Relaxed structures from a DFT study of an ordered monolayer of the thiol C2H6S (R-SH → RS* + ½ H2, R = ethyl) on bare TiN(100)

They can include metastable forms, forms that only their symmetry keeps from distorting, and reference structures, such as a clean host or a free molecule. Many lattices were held, and may come from another functional. Learned potentials proposed many of the starting structures, and made any amorphous part.

A slab (4 C, 10 H, 20 N, 2 S and 20 Ti atoms), relaxed in rev-vdW-DF2 with the first 20 atoms held:
56
Lattice="0 10.77 0 -4.1423 -0.8285 0 0 0 30" pbc="T T F"
Ti -2.071 -0.414 1
N 0 0 1
N -2.485 1.657 1
Ti -0.414 2.071 1
Ti -2.9 3.728 1
N -0.828 4.142 1
N -3.314 5.799 1
Ti -1.243 6.213 1
Ti -3.728 7.87 1
N -1.657 8.285 1
N -2.071 -0.414 3.112
Ti 0 0 3.112
Ti -2.485 1.657 3.112
N -0.414 2.071 3.112
N -2.9 3.728 3.112
Ti -0.828 4.142 3.112
Ti -3.314 5.799 3.112
N -1.243 6.214 3.112
N -3.728 7.87 3.112
Ti -1.657 8.285 3.112
N -2.477 1.656 5.247
Ti -0.408 2.087 5.249
Ti -2.895 3.725 5.216
Ti -1.257 6.198 5.246
Ti -3.747 7.871 5.227
Ti -2.055 10.351 5.224
N -4.131 -0.824 5.27
N -0.826 4.142 5.252
N -3.326 5.796 5.253
N -1.674 8.277 5.268
N -2.025 -0.366 7.277
Ti -2.468 1.67 7.258
N -2.875 3.723 7.291
Ti -3.341 5.781 7.265
N -3.789 7.815 7.281
N -0.396 2.067 7.379
N -1.278 6.223 7.375
Ti -1.692 8.298 7.37
Ti -4.109 9.923 7.37
Ti -0.828 4.154 7.453
S -2.787 9.249 9.539
H -2.599 2.404 9.618
S -0.537 4.433 9.818
H -4.017 7.189 9.829
H -3.972 1.291 9.995
C -3.513 2.26 10.248
C -3.581 7.931 10.525
H -1.786 6.766 10.967
H -0.287 9.224 11.052
C -2.62 7.255 11.494
C -3.093 2.295 11.712
H -2.395 1.466 11.921
H -2.593 3.246 11.95
H -3.154 6.474 12.061
H -2.201 7.978 12.212
H -3.97 2.183 12.368

A slab (4 C, 10 H, 20 N, 2 S and 20 Ti atoms), relaxed in rev-vdW-DF2 with the first 20 atoms held:
56
Lattice="0 10.77 0 -4.1423 -0.8285 0 0 0 30" pbc="T T F"
Ti -2.071 -0.414 1
N 0 0 1
N -2.485 1.657 1
Ti -0.414 2.071 1
Ti -2.9 3.728 1
N -0.828 4.142 1
N -3.314 5.799 1
Ti -1.243 6.213 1
Ti -3.728 7.87 1
N -1.657 8.285 1
N -2.071 -0.414 3.112
Ti 0 0 3.112
Ti -2.485 1.657 3.112
N -0.414 2.071 3.112
N -2.9 3.728 3.112
Ti -0.828 4.142 3.112
Ti -3.314 5.799 3.112
N -1.243 6.214 3.112
N -3.728 7.87 3.112
Ti -1.657 8.285 3.112
Ti -2.071 -0.412 5.226
Ti -0.405 2.074 5.241
Ti -2.897 3.726 5.228
N -3.313 5.803 5.244
Ti -1.237 6.183 5.234
Ti -3.732 7.899 5.234
N -1.655 8.28 5.244
N 0 0.006 5.255
N -2.48 1.658 5.258
N -0.826 4.136 5.255
Ti -3.309 5.792 7.247
Ti -1.657 8.292 7.247
Ti -2.472 1.66 7.274
N -0.396 2.074 7.344
N -2.91 3.734 7.307
N -2.078 10.345 7.305
N -1.239 6.222 7.361
N -3.72 7.864 7.361
Ti -0.001 0.003 7.478
Ti -0.829 4.138 7.478
H -1.758 8.981 9.649
H -3.139 5.108 9.658
S -0.247 0.084 9.843
S -1.02 3.964 9.843
H -1.788 6.258 10.015
H -0.067 8.44 10.005
C -2.223 5.277 10.273
C -0.848 9.176 10.266
C -2.616 5.215 11.745
C -1.235 9.073 11.737
H -3.089 4.248 11.973
H -3.33 6.02 11.988
H -1.579 8.052 11.975
H -2.048 9.778 11.967
H -1.73 5.332 12.388
H -0.374 9.308 12.382

A slab (4 C, 10 H, 20 N, 2 S and 20 Ti atoms), relaxed in rev-vdW-DF2 with the first 20 atoms held:
56
Lattice="5.7992 3.3138 0 -3.3138 5.7992 0 0 0 30" pbc="T T F"
N 0 0 1
Ti -0.414 2.071 1
N 1.657 2.485 1
Ti 3.728 2.9 1
N -0.828 4.142 1
Ti 1.243 4.556 1
N 3.314 4.971 1
Ti -1.243 6.213 1
N 0.828 6.628 1
Ti 2.9 7.042 1
Ti 0 0 3.112
N -0.414 2.071 3.112
Ti 1.657 2.485 3.112
N 3.728 2.9 3.112
Ti -0.828 4.142 3.112
N 1.243 4.557 3.112
Ti 3.314 4.971 3.112
N -1.243 6.213 3.112
Ti 0.828 6.628 3.112
N 2.9 7.042 3.112
Ti -0.387 2.057 5.221
Ti 3.712 2.877 5.22
Ti 1.219 4.571 5.227
N 3.313 4.973 5.237
Ti 2.918 7.068 5.23
N 1.652 2.489 5.27
N -0.821 4.138 5.277
Ti -1.243 6.211 5.268
N 0.834 6.633 5.275
N 2.483 9.107 5.272
Ti 3.308 4.974 7.215
N -0.445 2.01 7.271
N 3.662 2.927 7.262
N 1.281 4.623 7.287
N 2.963 7.011 7.306
Ti 1.612 2.472 7.386
Ti -0.776 4.142 7.388
Ti 0.834 6.678 7.379
Ti 2.486 9.071 7.396
N -1.242 6.213 7.47
S 0.353 3.132 9.548
S 1.456 8.138 9.55
H 2.148 4.727 9.842
H 3.399 6.813 10.155
H -1.677 5.894 10.438
C 1.336 4.353 10.494
H 0.687 5.212 10.726
C 2.754 7.532 10.688
C -2.214 5.368 11.246
H 2.571 2.881 11.506
H 2.242 6.987 11.499
H 0.464 0.311 11.754
C 1.917 3.731 11.758
H -1.471 4.988 11.968
H 2.521 4.474 12.307
H 1.116 3.372 12.424

A slab (2 C, 5 H, 12 N, 1 S and 12 Ti atoms), relaxed in rev-vdW-DF2 with the first 12 atoms held:
32
Lattice="-3.3138 5.7992 0 -4.1423 -0.8285 0 0 0 30" pbc="T T F"
Ti -2.071 -0.414 1
N 0 0 1
Ti -4.557 1.243 1
N -2.485 1.657 1
N -4.971 3.314 1
Ti -2.9 3.728 1
N -2.071 -0.414 3.112
Ti 0 0 3.112
N -4.557 1.243 3.112
Ti -2.485 1.657 3.112
Ti -4.971 3.314 3.112
N -2.9 3.728 3.112
Ti -4.563 1.278 5.246
N -2.482 1.648 5.247
Ti -2.901 3.727 5.228
Ti -5.374 5.349 5.24
N -4.141 -0.821 5.255
N -4.972 3.312 5.26
Ti -2.485 1.661 7.252
N -2.908 3.718 7.309
Ti -7.446 4.962 7.264
N -2.063 -0.398 7.368
N -4.551 1.237 7.373
Ti -4.971 3.318 7.487
H -2.394 2.291 9.61
H -4.099 0.618 9.932
S -5.215 3.473 9.859
C -1.707 2.67 10.399
C -4.794 0.807 10.766
H -1.129 0.675 11.028
H -2.37 2.87 11.256
H -4.196 1.142 11.626

A slab (2 C, 5 H, 12 N, 1 S and 12 Ti atoms), relaxed in rev-vdW-DF2 with the first 12 atoms held:
32
Lattice="-3.3138 5.7992 0 -4.1423 -0.8285 0 0 0 30" pbc="T T F"
Ti -2.071 -0.414 1
N 0 0 1
Ti -4.557 1.243 1
N -2.485 1.657 1
N -4.971 3.314 1
Ti -2.9 3.728 1
N -2.071 -0.414 3.112
Ti 0 0 3.112
N -4.557 1.243 3.112
Ti -2.485 1.657 3.112
Ti -4.971 3.314 3.112
N -2.9 3.728 3.112
Ti -2.084 -0.405 5.222
Ti -4.542 1.23 5.227
N -2.476 1.662 5.273
N -4.972 3.312 5.253
Ti -2.901 3.731 5.259
N -3.323 5.793 5.264
N -4.515 1.288 7.288
Ti -4.975 3.317 7.255
N -5.432 5.34 7.283
Ti -0.024 0.015 7.373
Ti -2.452 1.642 7.371
N -2.899 3.728 7.427
S -1.063 0.903 9.564
H -5.786 4.766 9.775
H -3.432 3.913 10.273
C -5.112 5.297 10.471
C -4.083 4.336 11.057
H -2.444 -0.076 11.256
H -4.593 3.495 11.556
H -3.439 4.836 11.797

A slab (2 C, 5 H, 12 N, 1 S and 12 Ti atoms), relaxed in rev-vdW-DF2 with the first 12 atoms held:
32
Lattice="-3.3138 5.7992 0 -4.1423 -0.8285 0 0 0 30" pbc="T T F"
Ti -2.071 -0.414 1
N 0 0 1
Ti -4.557 1.243 1
N -2.485 1.657 1
N -4.971 3.314 1
Ti -2.9 3.728 1
N -2.071 -0.414 3.112
Ti 0 0 3.112
N -4.557 1.243 3.112
Ti -2.485 1.657 3.112
Ti -4.971 3.314 3.112
N -2.9 3.728 3.112
Ti -2.084 -0.406 5.222
Ti -4.544 1.233 5.228
N -2.478 1.662 5.273
N -4.97 3.313 5.252
Ti -2.9 3.729 5.265
N -3.323 5.793 5.261
N -4.519 1.284 7.289
Ti -4.972 3.324 7.271
N -5.433 5.345 7.279
Ti -0.027 0.013 7.37
Ti -2.45 1.638 7.37
N -2.898 3.73 7.419
H -5.649 3.815 9.534
S -1.003 0.94 9.58
H -3.908 3.737 10.043
C -4.926 4.031 10.348
C -1.685 -0.3 10.76
H -2.729 -0.004 10.956
H -5.223 3.372 11.182
H -1.109 -0.152 11.69

A slab (4 C, 10 H, 28 N, 2 S and 28 Ti atoms), relaxed in rev-vdW-DF2 with the first 28 atoms held:
72
Lattice="-5.7992 7.4561 0 -5.7992 -3.3138 0 0 0 30" pbc="T T F"
Ti -6.214 -1.243 1
N -4.142 -0.829 1
Ti -2.071 -0.414 1
N 0 0 1
N -6.628 0.828 1
Ti -4.557 1.243 1
N -2.485 1.657 1
N -9.113 2.485 1
Ti -7.042 2.9 1
N -4.971 3.314 1
Ti -2.9 3.728 1
Ti -9.527 4.556 1
N -7.456 4.971 1
Ti -5.385 5.385 1
N -6.214 -1.243 3.112
Ti -4.142 -0.829 3.112
N -2.071 -0.414 3.112
Ti 0 0 3.112
Ti -6.628 0.828 3.112
N -4.557 1.243 3.112
Ti -2.485 1.657 3.112
Ti -9.113 2.485 3.112
N -7.042 2.9 3.112
Ti -4.971 3.314 3.112
N -2.9 3.728 3.112
N -9.527 4.557 3.112
Ti -7.456 4.971 3.112
N -5.385 5.385 3.112
Ti -6.211 -1.242 5.233
N -4.134 -0.827 5.245
Ti -2.039 -0.403 5.226
Ti -4.567 1.246 5.217
N -9.113 2.484 5.249
Ti -7.032 2.895 5.223
Ti -2.905 3.73 5.249
Ti -9.561 4.543 5.222
N -7.465 4.969 5.244
Ti -5.385 5.389 5.229
N 0 0.001 5.26
N -6.63 0.829 5.273
N -2.485 1.66 5.251
N -4.971 3.313 5.269
Ti -4.147 -0.837 7.24
Ti -2.468 1.666 7.249
Ti -7.455 4.986 7.235
N -4.504 1.208 7.272
Ti -9.135 2.473 7.261
N -7.094 2.932 7.28
N -9.516 4.561 7.329
N -6.21 -1.224 7.38
N -2.078 -0.415 7.36
Ti -6.615 0.863 7.373
Ti -4.992 3.277 7.374
N -2.903 3.727 7.419
N -5.395 5.367 7.359
Ti -5.797 -3.309 7.478
H -9.195 3.257 9.533
S -5.9 2.171 9.569
H -4.104 0.564 9.747
S -11.418 4.158 9.879
H -4.59 5.282 9.95
H -3.016 2.828 10.144
C -10.047 2.986 10.202
C -4.547 1.302 10.444
C -3.473 2.249 10.966
H -5.008 0.726 11.262
H -2.671 1.686 11.472
C -9.547 3.043 11.641
H -3.897 2.973 11.679
H -8.707 2.343 11.776
H -9.198 4.055 11.896
H -10.353 2.769 12.34

A slab (4 C, 10 H, 28 N, 2 S and 28 Ti atoms), relaxed in rev-vdW-DF2 with the first 28 atoms held:
72
Lattice="-5.7992 7.4561 0 -5.7992 -3.3138 0 0 0 30" pbc="T T F"
Ti -6.214 -1.243 1
N -4.142 -0.829 1
Ti -2.071 -0.414 1
N 0 0 1
N -6.628 0.828 1
Ti -4.557 1.243 1
N -2.485 1.657 1
N -9.113 2.485 1
Ti -7.042 2.9 1
N -4.971 3.314 1
Ti -2.9 3.728 1
Ti -9.527 4.556 1
N -7.456 4.971 1
Ti -5.385 5.385 1
N -6.214 -1.243 3.112
Ti -4.142 -0.829 3.112
N -2.071 -0.414 3.112
Ti 0 0 3.112
Ti -6.628 0.828 3.112
N -4.557 1.243 3.112
Ti -2.485 1.657 3.112
Ti -9.113 2.485 3.112
N -7.042 2.9 3.112
Ti -4.971 3.314 3.112
N -2.9 3.728 3.112
N -9.527 4.557 3.112
Ti -7.456 4.971 3.112
N -5.385 5.385 3.112
Ti -6.214 -1.243 5.227
Ti -2.043 -0.406 5.229
Ti -8.671 0.421 5.231
Ti -4.592 1.232 5.221
N -9.113 2.486 5.249
Ti -7.039 2.884 5.229
N -4.965 3.318 5.246
Ti -9.558 4.552 5.233
N -7.462 4.967 5.247
Ti -5.384 5.403 5.222
N -5.801 -3.311 5.26
N -4.136 -0.826 5.252
N -6.629 0.826 5.261
N -2.495 1.655 5.252
Ti -2.479 1.654 7.242
Ti -4.975 3.304 7.243
Ti -7.454 4.989 7.24
N -6.218 -1.245 7.339
Ti -4.16 -0.829 7.255
N -4.544 1.247 7.341
Ti -9.11 2.483 7.261
N -5.381 5.366 7.337
N -2.087 -0.412 7.365
N -7.045 2.917 7.353
N -2.913 3.72 7.361
N -9.516 4.564 7.352
Ti -6.631 0.838 7.481
Ti -5.795 7.445 7.484
H -4.716 2.469 9.623
H -9.167 3.521 9.646
S -6.537 0.894 9.875
H -4.336 5.332 9.851
S -5.731 7.31 9.873
H -6.281 3.303 9.95
C -5.642 2.449 10.244
C -9.997 3.055 10.218
C -5.25 2.555 11.714
C -9.635 3.043 11.699
H -8.735 2.426 11.859
H -4.682 3.482 11.894
H -4.623 1.702 12.013
H -9.436 4.064 12.06
H -4.659 5.939 12.299
H -6.144 2.566 12.355

A slab (4 C, 10 H, 28 N, 2 S and 28 Ti atoms), relaxed in rev-vdW-DF2 with the first 28 atoms held:
72
Lattice="-5.7992 7.4561 0 -5.7992 -3.3138 0 0 0 30" pbc="T T F"
Ti -6.214 -1.243 1
N -4.142 -0.829 1
Ti -2.071 -0.414 1
N 0 0 1
N -6.628 0.828 1
Ti -4.557 1.243 1
N -2.485 1.657 1
N -9.113 2.485 1
Ti -7.042 2.9 1
N -4.971 3.314 1
Ti -2.9 3.728 1
Ti -9.527 4.556 1
N -7.456 4.971 1
Ti -5.385 5.385 1
N -6.214 -1.243 3.112
Ti -4.142 -0.829 3.112
N -2.071 -0.414 3.112
Ti 0 0 3.112
Ti -6.628 0.828 3.112
N -4.557 1.243 3.112
Ti -2.485 1.657 3.112
Ti -9.113 2.485 3.112
N -7.042 2.9 3.112
Ti -4.971 3.314 3.112
N -2.9 3.728 3.112
N -9.527 4.557 3.112
Ti -7.456 4.971 3.112
N -5.385 5.385 3.112
Ti -6.226 -1.247 5.211
N -4.144 -0.828 5.237
Ti -2.061 -0.41 5.202
N -6.619 0.834 5.249
Ti -4.531 1.272 5.246
Ti -7.044 2.897 5.241
Ti -2.908 3.727 5.236
Ti -9.55 4.53 5.23
N -7.463 4.965 5.241
Ti -5.373 5.389 5.234
N -0.005 0.001 5.262
N -2.48 1.656 5.265
N -9.111 2.479 5.274
N -4.971 3.322 5.285
Ti -4.144 -0.827 7.233
N -2.111 -0.47 7.245
Ti -6.615 0.856 7.241
Ti -7.479 4.947 7.234
N -6.181 -1.194 7.284
N -8.636 0.375 7.298
N -5.448 5.419 7.289
Ti -0.022 0.028 7.365
N -4.538 1.251 7.427
Ti -2.445 1.621 7.361
Ti -9.151 2.482 7.393
N -7.043 2.901 7.418
Ti -4.927 3.337 7.39
N -9.546 4.555 7.406
S -1.142 0.806 9.579
S -4.238 4.791 9.574
H -7.494 5.905 9.618
H -3.948 -0.235 9.663
H -8.006 0.194 9.862
C -1.906 -0.7 10.296
C -8.646 0.788 10.54
C -3.4 -0.59 10.559
H -3.831 -1.559 10.86
H -8.049 1.64 10.908
H -7.155 6.531 11.224
H -3.612 0.15 11.345
H -3.978 2.424 11.319
C -3.331 3.234 11.694
H -2.477 2.775 12.218
H -3.913 3.825 12.417
